Relaxed structures from a DFT study of F on O's site next to N on O's site in In2O3 (Ia-3)

They can include metastable forms, forms that only their symmetry keeps from distorting, and reference structures, such as a clean host or a free molecule. Many lattices were held, and may come from another functional. Learned potentials proposed many of the starting structures, and made any amorphous part.

A supercell with the defect (1 F, 32 In, 1 N and 46 O atoms), relaxed in r2SCAN:
80
Lattice="0 10.157 0 0 0 -10.157 -10.157 0 0" pbc="T T T"
In 0 0.08 -10.07
In -7.52 7.921 -10.051
O -6.501 1.346 -9.191
O -3.648 3.744 -9.193
O -8.729 6.419 -9.195
O -1.407 8.839 -9.205
O -0.988 1.465 -8.787
O -9.188 3.645 -8.826
O -1.34 6.054 -8.761
O -4.108 6.513 -8.818
O -6.002 8.752 -8.788
O -8.789 9.188 -8.755
O -3.732 0.974 -8.73
O -6.417 4.117 -8.734
In -5.072 2.552 -7.963
In -0.003 7.617 -7.961
In -7.257 0.011 -7.602
In -2.193 0.012 -7.592
In -7.957 5.081 -7.611
In -2.879 5.089 -7.622
In -10.143 2.541 -7.252
In -5.068 7.617 -7.249
O -8.803 0.971 -6.522
O -1.341 4.107 -6.52
O -6.432 6.068 -6.489
O -3.732 9.201 -6.496
O -6.033 1.444 -6.422
O -4.103 3.664 -6.424
O -9.196 6.497 -6.432
O -0.978 8.728 -6.436
O -8.72 3.738 -6.066
O -6.483 8.833 -6.057
O -1.391 1.327 -6.021
O -3.652 6.424 -6.049
In -5.072 0.012 -5.082
In -7.604 2.212 -5.091
In -2.532 2.878 -5.086
In -5.081 5.088 -5.082
In 0.001 5.055 -5.097
In -2.554 7.976 -5.076
In -10.108 10.115 -5.053
In -7.636 7.312 -5.038
O -1.455 6.392 -4.15
O -3.641 1.346 -4.112
O -6.485 3.738 -4.123
N -8.754 8.79 -3.993
O -9.166 1.509 -3.76
O -6.375 1 -3.655
O -0.985 3.649 -3.741
O -3.737 4.12 -3.66
O -8.825 5.926 -3.665
O -6.045 6.486 -3.722
O -4.152 8.737 -3.731
O -1.408 9.186 -3.652
In -0.018 7.564 -2.986
In -5.057 2.557 -2.893
In -7.918 0.013 -2.617
In -2.194 5.079 -2.552
In -2.894 0.002 -2.536
In -7.271 5.05 -2.549
In -0.002 2.532 -2.211
In -5.098 7.617 -2.196
O -1.323 0.954 -1.403
O -8.806 4.065 -1.411
O -3.724 6.053 -1.425
O -0.938 6.524 -1.379
O -6.493 9.173 -1.371
O -4.105 1.428 -1.342
O -6.039 3.646 -1.339
F -9.275 8.598 -1.167
O -8.717 1.252 -0.987
O -1.422 3.74 -0.976
O -6.499 6.405 -0.961
O -3.681 8.817 -0.964
In -5.079 0.014 0
In -2.543 2.204 -0.003
In -7.617 2.868 -0.003
In -10.15 5.074 -0.014
In -5.066 5.075 -0.003
In -2.531 7.286 -0.015

A supercell with the defect (1 F, 32 In, 1 N and 46 O atoms), relaxed in HSE06:
80
Lattice="0 10.157 0 0 0 -10.157 -10.157 0 0" pbc="T T T"
In -5.08 0.015 -10.155
In -0.005 0.083 -10.067
In -7.521 7.921 -10.05
O -6.499 1.345 -9.184
O -3.647 3.746 -9.187
O -8.725 6.419 -9.189
O -1.408 8.84 -9.198
O -0.992 1.466 -8.788
O -9.179 3.647 -8.826
O -1.336 6.06 -8.767
O -4.1 6.512 -8.817
O -6.006 8.752 -8.787
O -8.791 9.184 -8.758
O -3.732 0.981 -8.729
O -6.412 4.112 -8.733
In -5.07 2.554 -7.958
In -0.002 7.616 -7.959
In -7.258 0.012 -7.601
In -2.194 0.011 -7.591
In -7.952 5.082 -7.61
In -2.874 5.09 -7.623
In -10.14 2.541 -7.255
In -5.067 7.617 -7.249
O -8.801 0.977 -6.522
O -1.337 4.1 -6.522
O -6.429 6.072 -6.484
O -3.733 9.196 -6.493
O -6.036 1.445 -6.42
O -4.093 3.666 -6.422
O -9.19 6.494 -6.432
O -0.984 8.726 -6.436
O -8.718 3.737 -6.073
O -3.654 6.424 -6.054
O -6.48 8.834 -6.063
O -1.387 1.326 -6.028
In -5.072 0.012 -5.081
In -7.603 2.216 -5.091
In -2.529 2.873 -5.086
In -10.155 5.052 -5.099
In -5.079 5.088 -5.08
In -2.558 7.975 -5.075
In -10.107 10.113 -5.055
In -7.637 7.314 -5.036
O -1.457 6.39 -4.151
O -3.64 1.345 -4.106
O -6.481 3.737 -4.117
N -8.761 8.789 -3.991
O -9.16 1.511 -3.761
O -6.374 1.003 -3.657
O -0.991 3.648 -3.743
O -3.737 4.113 -3.66
O -8.827 5.921 -3.669
O -6.053 6.484 -3.721
O -4.154 8.738 -3.73
O -1.416 9.18 -3.655
In -0.023 7.56 -2.996
In -5.056 2.556 -2.89
In -7.916 0.015 -2.622
In -2.197 5.078 -2.554
In -2.894 0.001 -2.534
In -7.272 5.049 -2.549
In -0.001 2.533 -2.213
In -5.101 7.616 -2.196
O -1.325 0.964 -1.399
O -8.806 4.062 -1.407
O -3.724 6.059 -1.423
O -0.943 6.523 -1.384
O -6.5 9.167 -1.366
O -4.101 1.426 -1.339
O -6.044 3.647 -1.338
F -9.29 8.605 -1.169
O -8.72 1.251 -0.992
O -1.42 3.743 -0.981
O -6.497 6.405 -0.962
O -3.688 8.818 -0.969
In -2.544 2.208 -0.002
In -7.615 2.867 -0.002
In -10.147 5.075 -0.015
In -5.064 5.075 -0.002
In -2.53 7.288 -0.017

A supercell with the defect (1 F, 32 In, 1 N and 46 O atoms), relaxed in PBEsol:
80
Lattice="0 10.157 0 0 0 -10.157 -10.157 0 0" pbc="T T T"
In 0 0.082 -10.068
In -7.521 7.924 -10.05
O -6.499 1.347 -9.187
O -3.649 3.745 -9.191
O -8.73 6.421 -9.192
O -1.406 8.839 -9.202
O -0.991 1.466 -8.786
O -9.183 3.648 -8.824
O -1.339 6.056 -8.766
O -4.104 6.513 -8.817
O -6.001 8.756 -8.786
O -8.789 9.187 -8.755
O -3.731 0.978 -8.732
O -6.416 4.116 -8.736
In -5.07 2.555 -7.963
In -0.004 7.617 -7.962
In -7.254 0.012 -7.6
In -2.192 0.012 -7.592
In -7.956 5.082 -7.611
In -2.878 5.091 -7.624
In -10.141 2.541 -7.252
In -5.068 7.617 -7.247
O -8.801 0.973 -6.519
O -1.341 4.102 -6.521
O -6.433 6.071 -6.483
O -3.732 9.2 -6.494
O -6.032 1.444 -6.422
O -4.098 3.668 -6.424
O -9.194 6.495 -6.432
O -0.981 8.728 -6.435
O -8.719 3.737 -6.068
O -3.653 6.425 -6.051
O -6.481 8.832 -6.058
O -1.385 1.326 -6.022
In -5.072 0.013 -5.082
In -7.603 2.211 -5.09
In -2.531 2.877 -5.087
In -5.08 5.088 -5.081
In 0 5.053 -5.099
In -2.556 7.978 -5.075
In -10.106 10.113 -5.054
In -7.637 7.311 -5.037
O -1.457 6.39 -4.154
O -3.641 1.346 -4.109
O -6.482 3.736 -4.121
N -8.758 8.789 -3.994
O -9.164 1.505 -3.758
O -6.376 1 -3.657
O -0.987 3.65 -3.741
O -3.736 4.117 -3.664
O -8.825 5.926 -3.669
O -6.05 6.484 -3.721
O -4.152 8.738 -3.73
O -1.407 9.184 -3.653
In -0.021 7.561 -2.99
In -5.056 2.557 -2.893
In -7.92 0.012 -2.618
In -2.194 5.078 -2.554
In -2.895 0 -2.535
In -7.27 5.048 -2.549
In -0.002 2.53 -2.209
In -5.101 7.617 -2.195
O -1.325 0.957 -1.399
O -8.806 4.064 -1.408
O -3.725 6.056 -1.424
O -0.941 6.521 -1.381
O -6.496 9.17 -1.368
O -4.103 1.426 -1.343
O -6.041 3.647 -1.34
F -9.286 8.601 -1.169
O -8.717 1.252 -0.991
O -1.42 3.74 -0.98
O -6.499 6.406 -0.962
O -3.685 8.816 -0.967
In -5.079 0.016 0
In -2.544 2.205 -0.004
In -7.616 2.868 -0.002
In -10.149 5.074 -0.015
In -5.066 5.076 -0.003
In -2.531 7.286 -0.016

A supercell with the defect (1 F, 32 In, 1 N and 46 O atoms), relaxed in RPBE:
80
Lattice="0 10.157 0 0 0 -10.157 -10.157 0 0" pbc="T T T"
In -10.151 0.087 -10.061
In -7.518 7.923 -10.047
O -6.51 1.342 -9.19
O -3.638 3.752 -9.196
O -8.723 6.414 -9.198
O -1.416 8.847 -9.206
O -0.989 1.48 -8.789
O -9.189 3.636 -8.831
O -1.334 6.052 -8.756
O -4.109 6.525 -8.825
O -5.992 8.749 -8.79
O -3.737 0.974 -8.722
O -6.411 4.121 -8.727
O -8.791 9.188 -8.743
In -5.071 2.555 -7.966
In -0.004 7.617 -7.963
In -7.25 0.011 -7.599
In -2.191 0.013 -7.592
In -7.959 5.082 -7.613
In -2.879 5.092 -7.625
In -10.139 2.541 -7.248
In -5.067 7.615 -7.245
O -8.806 0.966 -6.531
O -1.336 4.107 -6.533
O -6.428 6.066 -6.497
O -3.738 9.204 -6.505
O -6.026 1.454 -6.415
O -4.103 3.657 -6.42
O -9.197 6.506 -6.426
O -0.978 8.717 -6.429
O -8.707 3.742 -6.064
O -6.492 8.835 -6.051
O -1.393 1.319 -6.016
O -3.642 6.419 -6.048
In -5.071 0.013 -5.08
In -7.602 2.207 -5.09
In -2.531 2.877 -5.09
In -5.081 5.089 -5.084
In -0.001 5.054 -5.099
In -2.556 7.981 -5.073
In -10.103 10.109 -5.054
In -7.639 7.309 -5.038
O -1.468 6.385 -4.158
O -3.629 1.34 -4.113
O -6.492 3.741 -4.126
N -8.748 8.79 -3.997
O -9.169 1.512 -3.765
O -0.984 3.639 -3.747
O -3.741 4.123 -3.656
O -8.834 5.922 -3.655
O -6.047 6.494 -3.729
O -4.154 8.728 -3.735
O -6.369 0.995 -3.642
O -1.398 9.188 -3.639
In -0.019 7.564 -2.99
In -5.054 2.559 -2.896
In -7.924 0.008 -2.617
In -2.193 5.081 -2.554
In -2.894 0.001 -2.533
In -7.27 5.048 -2.549
In -0.004 2.528 -2.21
In -5.103 7.618 -2.194
O -1.315 0.948 -1.407
O -8.813 4.067 -1.42
O -3.732 6.054 -1.437
O -0.939 6.532 -1.375
O -6.492 9.172 -1.376
O -4.106 1.438 -1.338
O -6.036 3.636 -1.334
F -9.289 8.586 -1.164
O -8.703 1.247 -0.987
O -1.433 3.745 -0.977
O -6.514 6.398 -0.961
O -3.676 8.824 -0.962
In -5.08 0.019 -0.003
In -2.543 2.204 -0.004
In -7.617 2.869 -0.004
In -10.15 5.074 -0.017
In -5.065 5.077 -0.005
In -2.53 7.287 -0.017
